Relaxed structures from a DFT study of the reaction Mn* + Zn(CH3)2(g) → [1 Zn in Mn's place]* + Mn(CH3)2(g) at a top Mn atom (originally bonded to 5 O) on bare MnO(100)

They can include metastable forms and reference structures, such as a clean host or a free molecule. Learned potentials proposed many of the starting structures, and made any amorphous part.

A slab (55 Mn, 56 O and 1 Zn atoms, net moment 5 μB), relaxed in r2SCAN+rVV10 with the first 28 atoms held:
112
Lattice="11.2559 0 0 -4.0993 12.0233 0 0 0 27.5" pbc="T T F"
Mn 9.128 0.386 6.017
O 6.982 0.799 6
Mn 4.816 1.245 6.017
O 2.669 1.659 6.001
Mn 0.503 2.103 6.017
O 9.612 2.517 6
Mn 7.446 2.962 6.017
O 5.299 3.377 6.001
Mn 3.133 3.821 6.017
O 0.987 4.235 6
Mn -1.179 4.68 6.017
O 7.929 5.094 6.001
Mn 5.764 5.538 6.017
O 3.617 5.953 6
Mn 1.45 6.398 6.017
O -0.696 6.812 6.001
Mn 8.394 7.256 6.017
O 6.247 7.67 6
Mn 4.081 8.115 6.016
O 1.934 8.53 6.001
Mn -0.232 8.974 6.017
O -2.378 9.388 6
Mn 6.711 9.833 6.017
O 4.565 10.247 6.001
Mn 2.399 10.691 6.017
O 0.252 11.105 6
Mn -1.914 11.551 6.016
O -4.061 11.965 6.001
O 9.171 0.315 8.19
Mn 7.017 0.744 8.176
O 4.86 1.175 8.19
Mn 2.705 1.604 8.176
O 0.546 2.032 8.188
Mn 9.646 2.459 8.174
O 7.491 2.893 8.189
Mn 5.336 3.321 8.175
O 3.181 3.752 8.187
Mn 1.026 4.177 8.171
O -1.133 4.606 8.182
Mn 7.965 5.04 8.174
O 5.809 5.469 8.188
Mn 3.656 5.898 8.174
O 1.497 6.328 8.182
Mn -0.662 6.758 8.166
O 8.434 7.19 8.185
Mn 6.282 7.616 8.176
O 4.125 8.047 8.188
Mn 1.969 8.477 8.174
O -0.189 8.908 8.186
Mn -2.344 9.334 8.175
O 6.752 9.764 8.189
Mn 4.599 10.192 8.175
O 2.443 10.626 8.189
Mn 0.286 11.049 8.177
O -1.87 11.484 8.188
Mn -4.025 11.908 8.175
Mn 9.204 0.272 10.39
O 7.051 0.704 10.378
Mn 4.894 1.137 10.39
O 2.739 1.564 10.381
Mn 0.582 1.991 10.387
O 9.682 2.418 10.377
Mn 7.527 2.855 10.389
O 5.372 3.282 10.379
Mn 3.213 3.713 10.388
O 1.061 4.13 10.365
Mn -1.096 4.562 10.368
O 8 4.999 10.369
Mn 5.849 5.431 10.389
O 3.69 5.858 10.379
Mn 1.534 6.28 10.368
O -0.623 6.712 10.36
Mn 8.485 7.145 10.389
O 6.32 7.573 10.377
Mn 4.155 8.006 10.389
O 2 8.434 10.37
Mn -0.159 8.853 10.39
O -2.312 9.296 10.372
Mn 6.79 9.719 10.389
O 4.632 10.147 10.379
Mn 2.471 10.576 10.392
O 0.318 11.008 10.378
Mn -1.836 11.44 10.39
O -3.991 11.864 10.38
Mn 7.095 0.634 12.547
Mn 2.781 1.508 12.549
Mn 9.727 2.35 12.544
Mn 5.428 3.223 12.547
Mn 1.089 4.091 12.544
O -1.046 4.565 12.541
Mn 8.081 4.946 12.547
Mn 3.732 5.791 12.545
O 1.511 6.242 12.541
Zn -0.593 6.664 12.474
Mn 6.363 7.502 12.543
Mn 2.013 8.342 12.548
Mn 4.666 10.07 12.548
Mn 0.363 10.946 12.546
Mn -3.948 11.794 12.547
O 9.236 0.207 12.562
O 4.935 1.096 12.563
O 0.603 1.942 12.562
O 7.585 2.804 12.562
O 3.247 3.676 12.563
O 5.893 5.383 12.561
O 8.545 7.094 12.554
O 4.178 7.936 12.562
O -0.142 8.78 12.555
Mn -2.265 9.221 12.555
O 6.82 9.654 12.564
O 2.49 10.52 12.562
O -1.794 11.393 12.565

A slab (55 Mn, 56 O and 1 Zn atoms, net moment 5 μB), relaxed in r2SCAN+rVV10 with the first 28 atoms held:
112
Lattice="11.2559 0 0 -4.0993 12.0233 0 0 0 27.5" pbc="T T F"
Mn 9.128 0.386 6.017
O 6.982 0.799 6
Mn 4.816 1.245 6.017
O 2.669 1.659 6.001
Mn 0.503 2.103 6.017
O 9.612 2.517 6
Mn 7.446 2.962 6.017
O 5.299 3.377 6.001
Mn 3.133 3.821 6.017
O 0.987 4.235 6
Mn -1.179 4.68 6.017
O 7.929 5.094 6.001
Mn 5.764 5.538 6.017
O 3.617 5.953 6
Mn 1.45 6.398 6.017
O -0.696 6.812 6.001
Mn 8.394 7.256 6.017
O 6.247 7.67 6
Mn 4.081 8.115 6.016
O 1.934 8.53 6.001
Mn -0.232 8.974 6.017
O -2.378 9.388 6
Mn 6.711 9.833 6.017
O 4.565 10.247 6.001
Mn 2.399 10.691 6.017
O 0.252 11.105 6
Mn -1.914 11.551 6.016
O -4.061 11.965 6.001
Mn -2.343 9.334 8.148
O 9.172 0.313 8.212
Mn 7.039 0.779 8.196
O 4.865 1.179 8.203
Mn 2.694 1.621 8.172
O 0.545 2.018 8.204
Mn 9.645 2.464 8.196
O 7.47 2.886 8.205
Mn 5.351 3.341 8.197
O 3.167 3.748 8.191
Mn 1.002 4.16 8.19
O -1.12 4.612 8.184
Mn 7.972 4.997 8.166
O 5.798 5.477 8.177
Mn 3.663 5.885 8.176
O 1.499 6.331 8.176
Mn -0.658 6.726 8.16
O 8.441 7.189 8.174
Mn 6.265 7.595 8.159
O 4.125 8.069 8.186
Mn 1.968 8.481 8.163
O -0.178 8.912 8.159
O 6.756 9.75 8.183
Mn 4.603 10.215 8.183
O 2.45 10.646 8.187
Mn 0.3 11.067 8.157
O -1.869 11.467 8.179
Mn -4.039 11.916 8.178
O 9.657 2.418 10.346
O 8.007 5.064 10.297
O 3.657 5.877 10.336
Mn 1.532 6.243 10.333
O -0.629 6.74 10.333
Mn 8.485 7.084 10.285
Mn -0.141 8.851 10.316
O -2.31 9.165 10.334
Mn -1.81 11.446 10.317
Mn 4.884 1.193 10.366
O 2.712 1.548 10.358
O 5.346 3.312 10.403
Mn 3.18 3.718 10.384
O 1.027 4.118 10.408
Mn 5.9 5.417 10.44
O 6.333 7.55 10.363
Mn 4.122 8.002 10.35
O 1.998 8.483 10.363
Mn 6.78 9.661 10.351
O 4.655 10.184 10.396
Mn 2.483 10.62 10.354
O 0.309 10.984 10.359
O -3.97 11.787 10.374
Mn 9.221 0.331 10.483
O 7.062 0.715 10.453
Mn 0.52 1.978 10.463
Mn 7.579 2.914 10.541
Mn -1.16 4.532 10.476
O 4.77 1.04 12.539
Mn 2.789 1.508 12.547
Mn 3.594 5.794 12.549
O 1.665 6.396 12.515
Zn -0.338 6.714 12.457
Mn 6.173 7.474 12.525
O 4.176 8.15 12.524
Mn 2.056 8.443 12.528
Mn -2.173 9.142 12.463
Mn 0.33 10.971 12.511
O -1.765 11.211 12.499
Mn -3.775 11.454 12.464
Mn 6.864 0.708 12.592
O 0.77 1.829 12.596
O 7.247 2.708 12.641
Mn 5.327 3.425 12.598
O 3.18 3.676 12.558
Mn 1.011 3.949 12.611
O -0.869 4.889 12.557
O 5.603 5.556 12.565
O -0.236 8.68 12.567
O 7.111 9.292 12.561
Mn 4.582 10.106 12.567
O 2.411 10.612 12.581
O 5.484 11.882 12.668
Mn 8.841 3.79 13.193
Mn 10.209 1.427 13.643
O 9.786 2.904 14.554

A molecule (2 C, 6 H and 1 Mn atoms, net moment 5 μB), relaxed in r2SCAN+rVV10:
9
pbc="F F F"
Mn -0.012 0.004 0
C 0.653 1.765 0.832
H 0.166 1.984 1.789
H 1.731 1.749 1.028
H 0.467 2.628 0.183
C -0.655 -1.764 -0.832
H 0.167 -2.474 -0.983
H -1.395 -2.275 -0.206
H -1.123 -1.618 -1.811
